Relaxed structures: F-43m BAs(111)B on Fd-3m Si(111)

4 cells of BAs(111)B on 3 of Si(111), with [1-10] along [1-21]; the film is strained by −1.6% and −1.6% in the plane and +0.4% along its normal. The learned potential PET-MAD placed the film on the substrate, for up to three pairs of terminations. DFT then relaxed up to 6 Å on each side of the interface, with the rest of the substrate held and the rest of the film rigid, and the same atoms of each slab alone.

The interface (32 As, 32 B, 3 H and 48 Si atoms), relaxed in r2SCAN+rVV10:
115
Lattice="0 6.6516 0 -5.7604 -3.3258 0 0 0 60.48" pbc="T T F"
H -3.829 0.006 7.105
H -5.749 3.332 7.105
H -1.909 3.332 7.105
Si -3.832 0.004 8.599
Si -5.752 3.33 8.599
Si -1.911 3.33 8.599
Si -5.753 1.111 9.355
Si -1.913 1.111 9.355
Si -3.833 4.437 9.355
Si -5.751 1.112 11.704
Si -1.911 1.112 11.704
Si -3.831 4.438 11.704
Si -5.751 -1.106 12.483
Si -3.831 2.22 12.483
Si -1.911 5.546 12.483
Si -1.92 -1.109 14.83
Si -3.84 2.217 14.83
Si 0 2.217 14.83
Si -3.84 0 15.614
Si 0 0 15.614
Si -1.92 3.326 15.614
Si -3.84 0 17.966
Si 0 0 17.966
Si -1.92 3.326 17.966
Si -3.84 -2.217 18.75
Si -1.92 1.109 18.75
Si 0 4.434 18.75
Si -3.84 -2.217 21.101
Si -1.92 1.109 21.101
Si 0 4.434 21.101
Si -1.92 -1.109 21.885
Si -3.84 2.217 21.885
Si 0 2.217 21.885
Si -1.92 -1.109 24.237
Si -3.84 2.217 24.237
Si 0 2.217 24.237
Si -3.84 0 25.021
Si 0 0 25.021
Si -1.92 3.326 25.021
Si -3.831 -0.033 27.337
Si -5.736 3.31 27.369
Si -1.916 3.304 27.435
Si -1.917 1.039 28.148
Si -5.718 1.096 28.143
Si -3.849 -2.206 28.21
Si -4.043 -1.651 30.487
Si -1.987 0.754 30.471
Si -5.548 1.152 30.471
Si -0.34 2.34 31.25
Si -3.584 2.015 31.49
Si -1.602 5.336 31.518
B -3.091 3.962 31.857
As -0.654 2.558 33.71
As -3.597 1.009 33.752
As -3.561 4.251 33.816
As -0.765 5.889 33.751
B -5.504 -2.43 34.439
B -5.517 0.926 34.449
B -2.658 -0.701 34.488
B -2.583 2.604 34.516
As -5.506 -2.422 36.523
As -2.643 -0.718 36.547
As -5.511 0.919 36.526
As -2.595 2.587 36.56
B -4.559 -0.745 37.238
B -4.534 2.577 37.231
B -1.665 4.265 37.241
B -1.656 0.92 37.253
As -4.543 -0.74 39.306
As -1.663 0.923 39.306
As -4.543 2.586 39.306
As -1.663 4.248 39.306
B -3.582 0.923 40.009
B -0.702 2.586 40.009
B -3.582 4.249 40.009
B -0.702 5.912 40.009
As -3.583 0.923 42.078
As -0.703 2.586 42.078
As -3.583 4.248 42.078
As -0.703 5.911 42.078
B -5.503 -2.403 42.782
B -2.622 -0.74 42.782
B -5.503 0.923 42.782
B -2.622 2.586 42.782
As -5.503 -2.403 44.85
As -2.623 -0.74 44.85
As -5.503 0.923 44.85
As -2.623 2.586 44.85
B -4.543 -0.74 45.554
B -1.662 0.923 45.554
B -4.543 2.586 45.554
B -1.662 4.249 45.554
As -4.543 -0.74 47.623
As -1.663 0.923 47.623
As -4.543 2.586 47.623
As -1.663 4.248 47.623
B -3.582 0.923 48.327
B -0.702 2.586 48.327
B -3.582 4.249 48.327
B -0.702 5.912 48.327
As -3.579 0.924 50.379
As -0.705 2.583 50.379
As -3.584 4.25 50.4
As -0.705 5.916 50.379
B -5.503 0.923 51.041
B -5.514 -2.404 51.098
B -2.619 -0.732 51.097
B -2.619 2.578 51.096
As -5.663 -2.402 53.239
As -2.551 -0.611 53.239
As -5.508 0.924 53.189
As -2.552 2.458 53.239
B -4.513 -0.802 53.401
B -4.512 2.651 53.4
B -1.739 4.249 53.398

The strained slab of F-43m BAs(111)B alone (32 As and 32 B atoms), relaxed in r2SCAN+rVV10:
64
Lattice="0 6.6516 0 -5.7604 -3.3258 0 0 0 33.6" pbc="T T F"
B -2.601 -0.767 6.604
As -0.681 2.558 7.07
As -3.551 0.878 7.353
As -3.551 4.238 7.351
As -0.7 5.884 7.351
B -5.529 -2.346 7.992
B -5.53 0.811 7.992
B -2.503 2.559 7.992
B -2.6 -0.767 8.335
As -5.483 -2.428 10.096
As -5.483 0.893 10.096
As -2.599 2.558 10.097
As -2.601 -0.768 10.281
B -4.548 -0.768 10.849
B -1.628 0.918 10.849
B -4.522 2.559 10.814
B -1.628 4.198 10.849
As -4.522 -0.768 12.909
As -1.642 0.895 12.909
As -4.522 2.558 12.909
As -1.642 4.221 12.909
B -3.561 0.895 13.612
B -0.681 2.558 13.612
B -3.561 4.221 13.612
B -0.681 5.884 13.612
As -3.562 0.895 15.681
As -0.681 2.558 15.681
As -3.562 4.221 15.681
As -0.681 5.884 15.681
B -5.482 -2.43 16.385
B -2.601 -0.768 16.385
B -5.482 0.895 16.385
B -2.601 2.558 16.385
As -5.482 -2.431 18.453
As -2.602 -0.768 18.453
As -5.482 0.895 18.453
As -2.602 2.558 18.453
B -4.521 -0.768 19.157
B -1.641 0.895 19.157
B -4.521 2.558 19.157
B -1.641 4.221 19.157
As -4.522 -0.768 21.226
As -1.642 0.895 21.226
As -4.522 2.558 21.226
As -1.642 4.221 21.226
B -3.561 0.895 21.929
B -0.681 2.558 21.929
B -3.561 4.221 21.929
B -0.681 5.884 21.929
As -3.558 0.896 23.982
As -0.684 2.555 23.982
As -3.563 4.223 24.002
As -0.684 5.888 23.982
B -5.482 0.895 24.644
B -5.493 -2.431 24.7
B -2.598 -0.76 24.7
B -2.599 2.551 24.699
As -5.642 -2.43 26.841
As -2.53 -0.638 26.842
As -5.487 0.896 26.792
As -2.531 2.43 26.842
B -4.492 -0.83 27.004
B -4.491 2.623 27.003
B -1.718 4.221 27.001

The interface (32 As, 32 B, 3 H and 48 Si atoms), relaxed in r2SCAN+rVV10:
115
Lattice="0 6.6516 0 -5.7604 -3.3258 0 0 0 61.44" pbc="T T F"
H -3.829 0.006 6.61
H -5.749 3.332 6.61
H -1.909 3.332 6.61
Si -3.832 0.004 8.104
Si -5.752 3.33 8.104
Si -1.911 3.33 8.104
Si -5.753 1.111 8.86
Si -1.913 1.111 8.86
Si -3.833 4.437 8.86
Si -5.751 1.112 11.209
Si -1.911 1.112 11.209
Si -3.831 4.438 11.209
Si -5.751 -1.106 11.989
Si -3.831 2.22 11.989
Si -1.911 5.546 11.989
Si -1.92 -1.109 14.335
Si -3.84 2.217 14.335
Si 0 2.217 14.335
Si -3.84 0 15.119
Si 0 0 15.119
Si -1.92 3.326 15.119
Si -3.84 0 17.471
Si 0 0 17.471
Si -1.92 3.326 17.471
Si -3.84 -2.217 18.255
Si -1.92 1.109 18.255
Si 0 4.434 18.255
Si -3.84 -2.217 20.607
Si -1.92 1.109 20.607
Si 0 4.434 20.607
Si -1.92 -1.109 21.39
Si -3.84 2.217 21.39
Si 0 2.217 21.39
Si -1.92 -1.109 23.742
Si -3.84 2.217 23.742
Si 0 2.217 23.742
Si -3.84 0 24.526
Si 0 0 24.526
Si -1.92 3.326 24.526
Si -3.874 0.013 26.877
Si -5.76 3.293 26.878
Si -1.897 3.347 26.878
Si -3.844 -2.216 27.591
Si -1.924 1.109 27.568
Si -0.004 4.434 27.783
Si -3.848 -2.218 29.913
Si -1.93 1.11 29.882
Si -0.009 4.433 30.226
Si -2.009 -1.052 30.748
Si -0.018 2.119 30.75
Si -3.76 2.259 30.751
As -2.744 -0.552 33.005
As -0.079 1.228 33.004
As -2.953 2.648 33.004
B -1.926 1.108 33.876
B -4.363 -1.273 34.094
B -4.405 3.513 34.094
B -2.768 4.409 34.095
As -1.925 1.108 35.941
As -4.761 -0.585 35.997
As -4.802 2.825 35.998
As -1.974 4.41 35.998
B -0.98 -0.558 36.649
B -3.841 1.123 36.648
B -0.955 2.76 36.648
B -3.845 -2.217 36.809
As -3.845 -2.218 38.765
As -0.965 -0.555 38.765
As -3.845 1.108 38.765
As -0.965 2.771 38.765
B -2.885 -0.555 39.468
B -0.005 1.108 39.468
B -2.885 2.771 39.468
B -0.005 4.434 39.468
As -2.885 -0.555 41.537
As -0.005 1.108 41.537
As -2.885 2.771 41.537
As -0.005 4.434 41.537
B -4.805 -0.555 42.241
B -1.925 1.108 42.241
B -4.805 2.771 42.241
B -1.925 4.434 42.241
As -4.805 -0.555 44.309
As -1.925 1.108 44.309
As -4.805 2.771 44.309
As -1.925 4.434 44.309
B -3.845 -2.217 45.013
B -0.965 -0.554 45.013
B -3.845 1.108 45.013
B -0.965 2.771 45.013
As -3.845 -2.218 47.082
As -0.965 -0.555 47.082
As -3.845 1.108 47.082
As -0.965 2.771 47.082
B -2.885 -0.555 47.786
B -0.005 1.108 47.786
B -2.885 2.771 47.786
B -0.005 4.434 47.786
As -2.886 -0.554 49.814
As -5.754 -2.237 49.861
As -5.753 1.132 49.861
As -2.91 2.771 49.861
B -4.81 -0.554 50.472
B -1.924 1.111 50.475
B -1.923 4.43 50.473
B -4.806 2.772 50.713
As -4.792 -0.552 52.534
As -1.938 1.093 52.537
As -1.94 4.451 52.535
B -0.969 2.772 52.859
As -4.81 2.771 53.071
B -3.765 -2.067 53.412
B -1.141 -0.555 53.414
B -3.762 0.96 53.414
As -2.886 -0.55 54.868

The strained slab of F-43m BAs(111)B alone (32 As and 32 B atoms), relaxed in r2SCAN+rVV10:
64
Lattice="0 6.6516 0 -5.7604 -3.3258 0 0 0 35.84" pbc="T T F"
As -2.87 -0.531 6.864
As -0.041 1.098 6.855
As -2.875 2.733 6.859
B -1.916 1.118 7.878
B -4.362 3.538 8.147
B -4.362 -1.347 8.155
B -2.832 4.422 8.157
As -1.925 1.106 9.942
As -4.779 -0.601 10.035
As -4.78 2.81 10.032
As -1.975 4.431 10.035
B -0.972 -0.549 10.687
B -3.834 1.103 10.687
B -0.971 2.755 10.687
B -3.847 4.427 10.856
As -3.845 1.105 12.803
As -0.965 2.768 12.803
As -3.845 4.431 12.803
As -0.965 6.094 12.803
B -2.885 -0.558 13.507
B -0.005 1.105 13.507
B -2.885 2.768 13.507
B -0.005 4.431 13.507
As -2.885 -0.558 15.576
As -0.005 1.105 15.576
As -2.885 2.768 15.576
As -0.005 4.431 15.576
B -4.805 -0.558 16.28
B -1.925 1.105 16.28
B -4.805 2.768 16.28
B -1.925 4.431 16.28
As -4.805 -0.558 18.348
As -1.925 1.105 18.348
As -4.805 2.768 18.348
As -1.925 4.431 18.348
B -3.845 1.105 19.052
B -0.965 2.768 19.052
B -3.845 4.431 19.052
B -0.965 6.094 19.052
As -3.845 1.105 21.121
As -0.965 2.768 21.121
As -3.845 4.431 21.121
As -0.965 6.094 21.121
B -2.885 -0.558 21.825
B -0.005 1.105 21.825
B -2.885 2.768 21.825
B -0.005 4.431 21.825
As -5.754 -2.24 23.9
As -2.886 -0.557 23.853
As -5.753 1.128 23.9
As -2.91 2.768 23.9
B -4.81 -0.557 24.511
B -1.924 1.108 24.514
B -1.923 4.426 24.512
B -4.806 2.769 24.752
As -4.792 -0.556 26.573
As -1.938 1.089 26.576
As -1.94 4.447 26.573
B -0.969 2.768 26.898
As -4.809 2.768 27.11
B -3.765 -2.071 27.45
B -1.141 -0.558 27.453
B -3.762 0.956 27.453
As -2.886 -0.553 28.907
